Relaxed crystal structures

UFeGa (P-62m), no spin, relaxed in r2SCAN:
{"group": "P-62m", "cell": {"a": 6.516, "c": 3.895}, "sites": [["U", "3f", 0.4217, 0, 0], ["Fe", "1a", 0, 0, 0], ["Fe", "2d", "1/3", "2/3", 0.5], ["Ga", "3g", 0.7631, 0, 0.5]]}

VFeSi (Ima2), no spin, relaxed in r2SCAN:
{"group": "Ima2", "cell": {"a": 6.744, "b": 10.398, "c": 6.034}, "sites": [["V", "4b", 0.25, 0.0003, 0], ["V", "4b", 0.25, 0.2263, 0.3511], ["V", "4b", 0.25, 0.6936, 0.8827], ["Fe", "4a", 0, 0, 0.3346], ["Fe", "8c", 0.0425, 0.6233, 0.2047], ["Si", "4b", 0.25, 0.0363, 0.5857], ["Si", "8c", 0.0053, 0.6671, 0.5808]]}

UFeAl (Amm2), relaxed in r2SCAN:
{"group": "Amm2", "cell": {"a": 4.174, "b": 11.732, "c": 6.377}, "sites": [["U", "2a", 0, 0, 0], ["U", "4d", 0, 0.2142, 0.3818], ["Fe", "2a", 0, 0, 0.6681], ["Fe", "4e", 0.5, 0.1688, 0.1092], ["Al", "2b", 0.5, 0, 0.3691], ["Al", "4e", 0.5, 0.1198, 0.7144]]}

Fe3GaAl2 (P63/mmc), relaxed in r2SCAN:
{"group": "P6_3/mmc", "cell": {"a": 4.92, "c": 7.605}, "sites": [["Fe", "6h", 0.1719, 0.3438, 0.25], ["Al", "4f", "1/3", "2/3", 0.5669], ["Ga", "2a", 0, 0, 0]]}

UFeGa (Amm2), relaxed in r2SCAN:
{"group": "Amm2", "cell": {"a": 4.126, "b": 11.797, "c": 6.383}, "sites": [["U", "2a", 0, 0, 0], ["U", "4d", 0, 0.2167, 0.3846], ["Fe", "2a", 0, 0, 0.6756], ["Fe", "4e", 0.5, 0.1667, 0.1131], ["Ga", "2b", 0.5, 0, 0.3747], ["Ga", "4e", 0.5, 0.123, 0.7136]]}
